Relaxed structures: AgIn with Cu on 5 of 10 Ag sites and Bi on 2 of 10 In sites

The cell and atoms relaxed within their starting symmetry. The learned potential PET-MAD chose the sites of any additives.

The crystal (Ag5Bi2Cu5In8), relaxed in r2SCAN:
{"group": "P-1", "cell": {"a": 6.912, "b": 7.221, "c": 8.772, "alpha": 82.48, "beta": 84.63, "gamma": 70.1}, "sites": [["Ag", "1f", 0.5, 0, 0.5], ["Ag", "2i", 0.0396, 0.5408, 0.7615], ["Ag", "2i", 0.0627, 0.1799, 0.4964], ["Bi", "2i", 0.2834, 0.1901, 0.9567], ["Cu", "1a", 0, 0, 0], ["Cu", "2i", 0.3588, 0.2517, 0.2478], ["Cu", "2i", 0.4501, 0.4761, 0.7595], ["In", "2i", 0.2268, 0.8712, 0.7305], ["In", "2i", 0.2495, 0.6122, 0.0451], ["In", "2i", 0.264, 0.8906, 0.2805], ["In", "2i", 0.2943, 0.4573, 0.4868]]}
